Relaxed structures from a DFT study of interstitial P in InAl7N8 (Cm)

They can include metastable forms and reference structures, such as a clean host or a free molecule. Learned potentials proposed many of the starting structures, and made any amorphous part.

A periodic cell (Al28In4N32P, charge -3), relaxed in HSE06:
65
Lattice="-5.0701 6.3149 5.4776 5.0701 6.3149 -5.4776 -5.1002 6.3149 -5.4806" pbc="T T T"
N -1.457 12.605 -9.039
Al -0.164 11.181 -8.259
N -0.765 9.471 -7.496
Al -2.42 12.603 -7.448
Al -2.645 9.442 -7.34
Al 2.497 9.453 -7.321
Al -2.646 15.764 -7.34
N -0.426 12.602 -6.959
N -2.967 12.603 -5.553
In 0.007 9.402 -5.533
N -3.174 9.5 -5.539
N 2.105 9.468 -5.469
N -3.175 15.707 -5.539
N -5.54 8.202 -4.62
Al -2.528 11.02 -4.637
Al -2.529 14.186 -4.637
N -5.542 17.004 -4.619
N -0.902 7.831 -4.502
Al -2.771 7.926 -4.532
N -5.762 10.981 -4.54
N -5.762 14.226 -4.539
Al 2.739 7.862 -4.367
N -0.669 11.078 -4.448
N -3.22 10.974 -2.861
N -3.22 14.233 -2.861
Al -0.108 4.734 -2.821
Al -5.234 7.709 -2.782
Al -0.108 7.843 -2.821
Al -5.151 10.997 -2.794
Al -5.151 14.209 -2.794
N 1.764 4.636 -2.68
N -3.279 4.702 -2.707
N -3.279 7.874 -2.707
N 1.764 7.942 -2.679
Al -0.055 10.983 -2.726
Al -2.571 12.603 -2.133
N -0.805 6.288 -2.024
N -5.836 9.42 -2.019
N -5.873 12.603 -1.975
N -0.689 12.603 -2.029
N -0.668 3.17 -1.88
N -0.669 9.407 -1.879
Al -7.744 12.603 -1.921
Al -2.724 6.288 -1.818
Al -2.573 9.438 -1.844
Al 0.009 3.282 -0.101
In 0.04 6.289 -0.123
Al 0.009 9.295 -0.1
In -5.063 9.489 -0.056
P -3.445 12.604 -0.11
N -2.965 9.424 0.009
N -8.094 12.603 -0.047
Al -5.722 12.603 -0.041
In -0.155 12.603 0.021
N -3.109 6.288 0.093
Al -5.031 6.288 0.217
Al -2.527 4.707 0.933
Al -2.527 7.87 0.933
Al -7.84 10.965 0.945
N -5.739 7.813 1.029
N -5.971 11.06 0.975
Al -2.332 11.03 1.111
N -3.229 4.705 2.729
N -3.229 7.872 2.729
Al -5.125 7.909 2.751

A periodic cell (Al28In4N32P, charge -2, net moment 1 μB), relaxed in HSE06:
65
Lattice="-5.0701 6.3149 5.4776 5.0701 6.3149 -5.4776 -5.1002 6.3149 -5.4806" pbc="T T T"
Al 0.004 10.993 -8.103
N -0.737 9.423 -7.403
Al -2.522 12.623 -7.396
Al -2.622 9.413 -7.296
N -0.603 12.623 -7.317
Al -2.622 15.833 -7.296
N -2.964 6.308 -5.474
In 0.092 9.263 -5.47
Al -5.096 9.526 -5.466
N -3.189 9.472 -5.513
In -5.008 12.623 -5.473
N -2.904 12.623 -5.545
Al -0.023 12.623 -5.471
Al -5.096 15.72 -5.466
N -3.189 15.774 -5.513
Al -0.799 6.308 -5.373
N 2.216 9.46 -5.444
N 2.726 6.308 -4.804
Al -2.472 11.001 -4.67
Al -2.472 14.245 -4.67
N -0.601 11.089 -4.564
Al -2.77 7.949 -4.453
N -5.747 10.968 -4.479
N -5.747 14.278 -4.479
N -5.507 8.102 -4.397
N -5.507 17.144 -4.397
N -0.932 7.857 -4.336
Al 2.761 8.044 -4.34
N -3.158 10.949 -2.922
N -3.158 14.296 -2.922
Al -0.024 11.031 -2.795
Al -0.051 4.732 -2.719
N 1.878 4.674 -2.663
Al -0.051 7.884 -2.719
N 1.878 7.943 -2.663
Al -5.101 11.051 -2.727
Al -5.101 14.194 -2.728
N -3.2 4.703 -2.594
Al -5.066 7.938 -2.625
N -3.2 7.913 -2.594
Al -2.56 12.623 -2.271
N -0.695 12.623 -2.069
N -0.685 6.308 -1.926
N -5.807 9.507 -1.925
Al -7.718 12.623 -1.897
N -5.851 12.623 -1.918
Al -2.485 3.111 -1.823
N -0.581 3.127 -1.814
Al -2.573 6.308 -1.795
Al -2.485 9.505 -1.823
N -0.581 9.489 -1.814
P -3.698 12.623 -0.377
N -3.143 6.308 0.031
N -2.854 9.471 0.034
In -4.978 9.668 0.008
In -0.181 12.623 -0.013
Al -2.515 4.75 0.939
N -5.671 7.841 0.914
Al -2.515 7.866 0.939
Al -7.84 10.982 1.024
Al -2.309 10.887 1.138
N -6.002 11.074 1.141
N -3.204 4.738 2.722
Al -5.094 7.9 2.683
N -3.204 7.878 2.722

A periodic cell (Al28In4N32P, charge +5), relaxed in DD-RSH-CAM:
65
Lattice="-5.0701 6.3149 5.4776 5.0701 6.3149 -5.4776 -5.1002 6.3149 -5.4806" pbc="T T T"
Al 0.009 10.987 -8.147
N -0.706 9.457 -7.387
P -2.465 12.63 -7.252
N -0.783 12.628 -7.284
Al -2.563 9.418 -7.244
Al 2.559 9.407 -7.245
N -2.919 12.629 -5.664
N -2.792 6.313 -5.462
In 0.055 9.435 -5.434
N 2.151 9.432 -5.417
Al -5.043 9.479 -5.398
N -3.103 9.475 -5.425
In -5.07 12.629 -5.436
Al -0.015 12.629 -5.351
Al -5.043 15.778 -5.398
N -3.103 15.783 -5.425
N 2.137 6.315 -5.303
Al 2.792 7.94 -4.563
N -5.712 10.934 -4.47
Al -2.495 11.031 -4.505
N -0.649 11.135 -4.455
Al -2.495 14.227 -4.505
N -5.713 14.324 -4.469
N -0.545 7.693 -4.363
Al -2.588 7.948 -4.42
N -5.565 7.996 -4.428
N -5.568 17.26 -4.427
Al 0.898 6.319 -3.935
N 1.951 4.997 -2.654
N 1.955 7.632 -2.655
Al -5.061 7.954 -2.67
Al -5.087 11.037 -2.725
N -3.171 11.068 -2.705
Al -0.015 11.078 -2.712
Al -5.087 14.22 -2.725
N -3.171 14.19 -2.706
N -3.149 4.714 -2.626
N -3.146 7.913 -2.626
Al -0.198 4.646 -2.533
Al -0.215 7.982 -2.534
Al -7.668 12.628 -1.993
N -0.675 6.313 -1.93
N -5.775 9.484 -1.91
N -5.759 12.628 -1.915
N -0.666 12.629 -1.919
Al -2.592 6.312 -1.753
Al -7.634 9.522 -1.768
Al -2.513 9.537 -1.766
Al -2.573 12.63 -1.783
N -0.58 3.09 -1.737
N -0.582 9.539 -1.736
Al -5.966 12.628 -0.121
In -5.017 9.509 0.044
In -10.053 12.627 -0.011
N -3.152 6.313 0.056
N -2.921 9.51 0.062
Al -2.282 11.004 0.914
Al -2.499 4.717 0.954
N -5.719 7.808 1.023
Al -2.5 7.91 0.954
Al -7.655 10.995 1.059
N -5.614 11.251 1.116
N -3.18 4.7 2.749
N -3.18 7.927 2.75
Al -5.085 7.864 2.766

A periodic cell (Al28In4N32P, charge +4, net moment 1 μB), relaxed in DD-RSH-CAM:
65
Lattice="-5.0701 6.3149 5.4776 5.0701 6.3149 -5.4776 -5.1002 6.3149 -5.4806" pbc="T T T"
Al 0.073 11.043 -8.167
N -0.726 9.471 -7.5
N -0.607 12.605 -7.355
Al -2.662 9.472 -7.276
Al -2.527 12.645 -7.311
Al -4.679 15.786 -5.682
Al -0.111 6.446 -5.534
N 1.832 6.393 -5.497
In -0.009 9.472 -5.474
N 2.092 9.471 -5.47
Al -0.111 12.497 -5.534
N -2.967 12.661 -5.453
N -2.833 15.786 -5.491
Al -5.125 9.472 -5.415
N -3.188 9.471 -5.444
N -0.715 7.809 -4.478
Al -2.578 7.908 -4.516
Al 2.54 7.9 -4.545
N -5.749 7.96 -4.49
N -5.749 10.983 -4.49
Al -2.578 11.034 -4.516
N -0.715 11.133 -4.478
Al -2.439 14.146 -4.486
N -5.582 14.523 -4.512
N -5.583 17.049 -4.512
Al -5.067 7.886 -2.769
Al -0.008 7.865 -2.764
Al -5.067 11.057 -2.769
Al -0.008 11.078 -2.764
N -3.112 4.726 -2.727
N -3.17 7.927 -2.679
N 1.903 7.869 -2.74
N -3.17 11.016 -2.679
Al -4.997 14.214 -2.689
N -3.111 14.216 -2.727
Al -0.084 4.755 -2.572
N 1.825 4.775 -2.634
N -5.749 9.472 -2.088
Al -7.614 9.472 -1.992
N -0.732 6.356 -1.932
N -0.732 12.587 -1.932
N -5.677 12.653 -1.877
Al -2.501 3.157 -1.795
N -0.614 3.157 -1.775
Al -2.601 6.341 -1.816
Al -2.43 9.472 -1.847
N -0.505 9.471 -1.828
Al -7.597 12.613 -1.834
Al -2.601 12.602 -1.816
In -5.389 9.472 -0.117
N -3.238 6.235 -0.019
In -0.008 6.354 -0.001
N -8.038 12.597 0.025
In -0.008 12.589 0
N -2.843 9.471 0.199
Al -2.53 4.728 0.933
N -5.471 7.747 1.015
Al -3.386 7.724 1.012
Al -7.509 11.111 0.991
N -5.472 11.196 1.015
Al -3.385 11.219 1.012
P -1.482 9.471 1.239
N -3.167 4.759 2.737
N -3.245 7.854 2.844
Al -5.154 7.873 2.905

A periodic cell (Al28In4N32P, charge +3), relaxed in DD-RSH-CAM:
65
Lattice="-5.0701 6.3149 5.4776 5.0701 6.3149 -5.4776 -5.1002 6.3149 -5.4806" pbc="T T T"
Al 0.232 11.202 -8.113
N -0.317 9.458 -7.588
Al -3.28 9.459 -7.34
Al -2.55 12.643 -7.301
N -0.598 12.625 -7.286
Al -2.605 15.773 -7.346
Al -4.992 15.774 -5.583
N 1.899 6.309 -5.459
N -3.224 9.458 -5.459
In -0.022 9.459 -5.475
N 2.1 9.46 -5.487
In -5.102 12.613 -5.472
N -3.014 12.635 -5.461
N -3.131 15.774 -5.458
In -5.103 18.934 -5.473
Al -0.054 6.314 -5.442
Al -5.177 9.459 -5.361
Al -0.055 12.603 -5.442
N -0.692 7.783 -4.491
Al -2.574 7.882 -4.534
Al 2.514 7.883 -4.522
N -5.782 7.951 -4.45
Al -2.573 11.034 -4.535
N -0.692 11.135 -4.49
Al -2.504 14.178 -4.546
N -5.78 10.966 -4.449
N -5.769 14.438 -4.327
N -5.771 17.109 -4.327
P -6.348 15.773 -3.43
N -3.024 4.754 -2.708
Al -0.131 4.839 -2.724
N 1.757 4.842 -2.688
Al -5.108 7.916 -2.716
N -3.203 7.907 -2.726
Al -0.015 7.886 -2.747
N 1.887 7.879 -2.724
Al -5.108 11.001 -2.715
N -3.202 11.01 -2.727
Al -0.014 11.031 -2.747
N -3.023 14.163 -2.709
Al -4.837 14.03 -2.635
N -5.81 9.459 -1.972
N -0.727 6.393 -1.908
N -0.727 12.524 -1.908
Al -2.447 3.144 -1.808
N -0.476 3.144 -1.8
Al -2.572 6.38 -1.807
Al -2.527 9.459 -1.84
N -0.592 9.459 -1.82
Al -2.573 12.538 -1.806
Al -7.62 12.59 -1.824
N -5.668 12.607 -1.809
N -3.172 6.293 0.018
In -5.126 9.46 -0.025
N -3.007 9.458 -0.007
N -8.085 12.597 0.015
Al -7.575 11.055 0.933
Al -2.554 4.721 0.956
N -5.723 7.757 0.993
Al -2.762 7.85 0.965
Al -2.762 11.067 0.966
N -5.724 11.162 0.993
N -3.182 4.724 2.754
Al -5.202 7.764 2.754
N -3.314 7.762 2.789

A periodic cell (Al28In4N32P, charge +2, net moment 1 μB), relaxed in DD-RSH-CAM:
65
Lattice="-5.0701 6.3149 5.4776 5.0701 6.3149 -5.4776 -5.1002 6.3149 -5.4806" pbc="T T T"
Al 0.014 11.027 -8.122
N -0.726 9.456 -7.421
Al -2.611 9.429 -7.257
Al -2.508 12.628 -7.3
N -0.594 12.632 -7.292
Al -2.611 15.821 -7.288
In 5.033 6.316 -5.479
In 0.022 9.409 -5.475
N 2.132 9.419 -5.454
Al -5.093 9.499 -5.461
N -3.172 9.461 -5.455
In -5.071 12.632 -5.489
N -2.964 12.63 -5.469
Al -5.099 15.752 -5.475
N -3.189 15.793 -5.494
Al -0.032 12.626 -5.446
N 2.431 6.289 -4.874
Al -2.525 11.014 -4.629
Al -2.529 14.262 -4.648
N -5.759 10.946 -4.497
N -0.662 11.134 -4.492
N -5.765 14.317 -4.497
N -0.75 7.785 -4.445
N -5.59 8.044 -4.429
Al -2.646 7.963 -4.447
N -5.581 17.211 -4.425
Al 2.735 8.073 -4.324
Al -5.151 11.031 -2.763
N -3.183 11.027 -2.784
Al 0.014 11.023 -2.765
Al -5.13 14.237 -2.763
N -3.179 14.285 -2.845
Al -0.03 4.748 -2.71
Al -5.057 7.92 -2.657
Al -0.013 7.861 -2.729
N 1.913 7.912 -2.656
N -3.184 4.709 -2.626
N 1.902 4.698 -2.621
N -3.17 7.928 -2.641
Al -2.38 12.683 -2.425
N -0.692 6.313 -1.953
Al -7.711 12.634 -1.954
N -0.606 12.634 -2.012
N -5.79 9.491 -1.942
N -5.806 12.642 -1.888
Al -2.473 3.139 -1.813
N -0.573 3.144 -1.809
Al -2.574 6.316 -1.802
Al -2.466 9.489 -1.809
N -0.573 9.474 -1.83
P -3.649 12.353 -0.516
N -3.154 6.313 0.026
In -5.058 9.525 0.011
N -2.936 9.527 0.033
N -7.984 12.621 0
Al -6.021 12.579 0.035
Al -2.528 4.74 0.917
Al -2.529 7.876 0.925
N -5.732 7.796 0.987
Al -7.761 10.952 1.04
N -5.894 11.085 1.084
Al -2.318 10.83 1.22
N -3.174 4.728 2.717
Al -5.052 7.927 2.715
N -3.175 7.909 2.723

A periodic cell (Al28In4N32P, charge +1, net moment 2 μB), relaxed in DD-RSH-CAM:
65
Lattice="-5.0701 6.3149 5.4776 5.0701 6.3149 -5.4776 -5.1002 6.3149 -5.4806" pbc="T T T"
Al 0.015 11.01 -8.125
N -0.72 9.437 -7.418
Al -2.611 9.421 -7.28
Al -2.512 12.623 -7.326
N -0.596 12.623 -7.305
Al -2.611 15.825 -7.281
In 0.033 9.374 -5.469
Al -5.087 9.506 -5.47
N -3.177 9.464 -5.487
In -5.058 12.623 -5.486
N -2.952 12.623 -5.494
Al -0.027 12.623 -5.457
Al -5.088 15.739 -5.47
N -3.177 15.782 -5.488
Al -0.908 6.307 -5.438
N 2.147 9.423 -5.448
N 2.55 6.308 -4.82
Al -2.511 11.006 -4.642
Al -2.512 14.24 -4.642
N -5.76 10.943 -4.499
N -0.643 11.126 -4.515
N -5.761 14.302 -4.498
N -0.83 7.829 -4.397
Al -2.693 7.969 -4.447
N -5.557 8.061 -4.422
N -5.557 17.184 -4.423
Al 2.757 8.079 -4.305
N -3.172 10.987 -2.855
N -3.173 14.26 -2.856
Al -5.128 11.035 -2.759
Al -0.001 11.023 -2.772
Al -5.128 14.211 -2.759
Al -0.031 4.743 -2.72
Al -0.031 7.873 -2.721
N -3.181 4.7 -2.625
N 1.902 4.689 -2.646
Al -5.055 7.921 -2.647
N -3.181 7.916 -2.625
N 1.902 7.926 -2.647
Al -2.455 12.623 -2.332
N -0.687 6.308 -1.95
Al -7.712 12.623 -1.95
N -0.639 12.622 -2.016
N -5.79 9.493 -1.94
N -5.834 12.623 -1.914
Al -2.477 3.12 -1.818
N -0.578 3.137 -1.818
Al -2.571 6.308 -1.802
Al -2.478 9.495 -1.818
N -0.578 9.479 -1.818
P -3.693 12.625 -0.398
N -3.15 6.308 0.024
N -2.923 9.508 0.03
In -5.037 9.556 0.008
N -7.992 12.622 -0.002
In -0.07 12.623 0.002
Al -2.527 4.741 0.922
Al -2.528 7.875 0.922
N -5.713 7.805 0.963
Al -7.762 10.961 1.03
N -5.9 11.101 1.081
Al -2.314 10.852 1.173
N -3.189 4.722 2.717
Al -5.072 7.908 2.705
N -3.19 7.894 2.717

A periodic cell (Al28In4N32P, net moment 1 μB), relaxed in DD-RSH-CAM:
65
Lattice="-5.0701 6.3149 5.4776 5.0701 6.3149 -5.4776 -5.1002 6.3149 -5.4806" pbc="T T T"
Al 0.017 11.002 -8.116
N -0.721 9.429 -7.409
Al -2.519 12.623 -7.354
Al -2.614 9.414 -7.286
N -0.6 12.623 -7.309
Al -2.614 15.832 -7.286
In 0.037 9.348 -5.461
Al -5.084 9.511 -5.468
N -3.178 9.463 -5.501
In -5.046 12.623 -5.483
N -2.941 12.623 -5.512
Al -0.026 12.623 -5.463
Al -5.084 15.735 -5.468
N -3.178 15.783 -5.501
Al -0.805 6.308 -5.402
N 2.153 9.419 -5.447
N 2.68 6.308 -4.827
Al -2.501 11.001 -4.654
Al -2.501 14.245 -4.654
Al -2.718 7.952 -4.456
N -5.765 10.949 -4.503
N -0.631 11.119 -4.531
N -5.765 14.297 -4.503
N -0.867 7.849 -4.369
N -5.532 8.09 -4.402
N -5.532 17.155 -4.402
Al 2.765 8.051 -4.308
N -3.175 10.963 -2.897
N -3.175 14.283 -2.897
Al -5.121 11.038 -2.762
Al -0.012 11.035 -2.776
Al -5.121 14.208 -2.762
Al -0.04 4.735 -2.716
Al -0.04 7.882 -2.716
N -3.184 4.703 -2.613
N 1.892 4.678 -2.647
Al -5.053 7.929 -2.638
N -3.184 7.912 -2.613
N 1.891 7.938 -2.647
Al -2.523 12.623 -2.298
N -0.672 12.623 -2.04
N -0.684 6.308 -1.944
N -5.791 9.502 -1.932
Al -7.702 12.623 -1.918
N -5.827 12.623 -1.921
Al -2.482 3.114 -1.826
N -0.582 3.128 -1.814
Al -2.57 6.308 -1.8
Al -2.482 9.502 -1.826
N -0.582 9.488 -1.814
P -3.652 12.623 -0.387
N -3.15 6.308 0.025
N -2.917 9.512 0.031
In -5.032 9.583 0.016
N -8.014 12.623 0.001
In -0.161 12.623 0.004
Al -2.531 4.739 0.925
N -5.701 7.812 0.947
Al -2.531 7.877 0.925
Al -7.788 10.978 1.022
N -5.938 11.082 1.108
Al -2.306 10.88 1.17
N -3.194 4.731 2.719
Al -5.082 7.896 2.702
N -3.194 7.885 2.719

A periodic cell (Al28In4N32P, charge -1), relaxed in DD-RSH-CAM:
65
Lattice="-5.0701 6.3149 5.4776 5.0701 6.3149 -5.4776 -5.1002 6.3149 -5.4806" pbc="T T T"
Al 0.007 10.994 -8.113
N -0.722 9.422 -7.402
Al -2.521 12.623 -7.394
Al -2.615 9.412 -7.294
N -0.602 12.623 -7.318
Al -2.615 15.834 -7.294
N -2.973 6.308 -5.473
In 4.879 6.308 -5.47
In 0.072 9.282 -5.464
Al -5.086 9.523 -5.465
N -3.182 9.47 -5.513
In -5.022 12.623 -5.476
N -2.919 12.623 -5.538
Al -0.021 12.623 -5.47
Al -5.086 15.723 -5.465
N -3.182 15.776 -5.513
Al -0.781 6.308 -5.378
N 2.181 9.458 -5.444
N 2.73 6.308 -4.785
Al -2.478 10.999 -4.669
Al -2.478 14.247 -4.669
N -0.608 11.099 -4.554
Al -2.753 7.953 -4.456
N -5.75 10.963 -4.487
N -5.75 14.283 -4.487
N -5.52 8.109 -4.401
N -5.521 17.137 -4.401
N -0.917 7.856 -4.342
Al 2.751 8.04 -4.344
N -3.158 10.96 -2.924
N -3.158 14.285 -2.923
Al -0.019 11.035 -2.787
Al -0.052 4.732 -2.716
N 1.88 4.667 -2.662
Al -0.052 7.884 -2.715
N 1.88 7.949 -2.662
Al -5.104 11.051 -2.738
Al -5.104 14.195 -2.738
N -3.198 4.704 -2.602
Al -5.063 7.937 -2.636
N -3.198 7.912 -2.602
Al -2.55 12.623 -2.257
N -0.68 12.623 -2.051
N -0.684 6.308 -1.932
N -5.792 9.509 -1.924
Al -7.71 12.623 -1.903
N -5.848 12.623 -1.923
Al -2.485 3.11 -1.826
N -0.585 3.126 -1.812
Al -2.574 6.308 -1.796
Al -2.485 9.505 -1.826
N -0.585 9.49 -1.812
P -3.678 12.622 -0.367
N -3.144 6.308 0.028
N -2.889 9.472 0.034
In -4.997 9.649 0.014
Al -2.518 4.751 0.934
N -5.678 7.832 0.924
Al -2.518 7.865 0.934
Al -7.823 10.977 1.022
Al -2.32 10.891 1.133
N -5.987 11.075 1.136
N -3.2 4.736 2.721
Al -5.089 7.896 2.69
N -3.2 7.88 2.721

A periodic cell (Al28In4N32P, charge -2, net moment 1 μB), relaxed in DD-RSH-CAM:
65
Lattice="-5.0701 6.3149 5.4776 5.0701 6.3149 -5.4776 -5.1002 6.3149 -5.4806" pbc="T T T"
Al 0.005 10.992 -8.108
N -0.733 9.422 -7.404
Al -2.52 12.623 -7.391
Al -2.621 9.413 -7.296
N -0.6 12.623 -7.317
Al -2.621 15.832 -7.296
N -2.955 6.308 -5.475
In 0.085 9.272 -5.468
Al -5.094 9.523 -5.463
N -3.186 9.471 -5.512
In -5.015 12.623 -5.475
N -2.908 12.623 -5.544
Al -0.025 12.623 -5.468
Al -5.094 15.723 -5.463
N -3.186 15.775 -5.512
Al -0.792 6.308 -5.373
N 2.207 9.458 -5.443
N 2.727 6.308 -4.799
Al -2.476 11.003 -4.668
Al -2.476 14.243 -4.668
N -0.606 11.094 -4.557
Al -2.758 7.95 -4.455
N -5.749 10.963 -4.482
N -5.749 14.282 -4.482
N -5.515 8.105 -4.397
N -5.515 17.141 -4.397
N -0.924 7.855 -4.337
Al 2.758 8.04 -4.34
N -3.159 10.952 -2.922
N -3.159 14.294 -2.923
Al -0.023 11.033 -2.791
Al -0.053 4.733 -2.717
N 1.88 4.673 -2.662
Al -0.053 7.883 -2.717
N 1.88 7.943 -2.662
Al -5.104 11.05 -2.734
Al -5.104 14.195 -2.734
N -3.2 4.702 -2.599
Al -5.065 7.939 -2.631
N -3.2 7.914 -2.598
Al -2.557 12.623 -2.276
N -0.692 12.623 -2.065
N -0.689 6.308 -1.93
N -5.803 9.508 -1.926
Al -7.714 12.623 -1.899
N -5.851 12.623 -1.922
Al -2.485 3.111 -1.822
N -0.583 3.128 -1.813
Al -2.576 6.308 -1.797
Al -2.485 9.505 -1.822
N -0.583 9.489 -1.813
P -3.685 12.623 -0.376
N -3.143 6.308 0.031
N -2.863 9.473 0.035
In -4.985 9.659 0.01
In -0.184 12.623 -0.005
Al -2.515 4.747 0.938
N -5.676 7.837 0.92
Al -2.515 7.869 0.938
Al -7.828 10.981 1.023
Al -2.313 10.89 1.138
N -5.994 11.076 1.14
N -3.204 4.738 2.722
Al -5.093 7.897 2.686
N -3.204 7.878 2.722

A periodic cell (Al28In4N32P, charge -3), relaxed in DD-RSH-CAM:
65
Lattice="-5.0701 6.3149 5.4776 5.0701 6.3149 -5.4776 -5.1002 6.3149 -5.4806" pbc="T T T"
N -1.458 12.605 -9.036
Al -0.164 11.181 -8.259
N -0.769 9.47 -7.497
Al -2.418 12.603 -7.451
Al -2.648 9.44 -7.339
Al 2.499 9.454 -7.321
Al -2.648 15.767 -7.339
N -0.426 12.602 -6.961
N -2.967 12.603 -5.553
In 4.909 6.288 -5.453
In 0.005 9.403 -5.532
N -3.176 9.497 -5.538
N 2.106 9.473 -5.47
N -3.176 15.71 -5.538
N -5.544 8.201 -4.616
Al -2.529 11.02 -4.639
Al -2.53 14.186 -4.639
N -5.546 17.006 -4.615
N -0.9 7.828 -4.499
Al -2.764 7.925 -4.532
N -5.763 10.977 -4.539
N -5.763 14.23 -4.539
Al 2.741 7.863 -4.361
N -0.672 11.082 -4.449
N -3.221 10.974 -2.864
N -3.221 14.232 -2.864
Al -0.106 4.733 -2.818
Al -5.234 7.709 -2.782
Al -0.106 7.844 -2.818
Al -5.153 10.995 -2.796
Al -5.153 14.211 -2.796
N 1.766 4.632 -2.679
N -3.277 4.703 -2.709
N -3.278 7.873 -2.708
N 1.766 7.945 -2.679
Al -0.055 10.986 -2.73
Al -2.568 12.603 -2.142
N -0.801 6.288 -2.025
N -5.84 9.421 -2.02
N -5.875 12.603 -1.972
N -0.689 12.603 -2.031
N -0.666 3.168 -1.879
N -0.666 9.409 -1.879
Al -7.743 12.603 -1.92
Al -2.719 6.288 -1.821
Al -2.571 9.437 -1.844
Al 0.007 3.276 -0.095
In 0.037 6.289 -0.119
Al 0.006 9.301 -0.094
In -5.066 9.489 -0.055
P -3.44 12.604 -0.113
N -2.965 9.419 0.007
N -8.092 12.603 -0.046
Al -5.724 12.603 -0.038
N -3.11 6.288 0.09
Al -5.034 6.288 0.211
Al -2.527 4.708 0.931
Al -2.527 7.868 0.931
Al -7.833 10.966 0.946
N -5.741 7.809 1.028
N -5.97 11.063 0.978
Al -2.33 11.029 1.117
N -3.23 4.706 2.728
Al -5.125 7.906 2.748
N -3.23 7.871 2.728
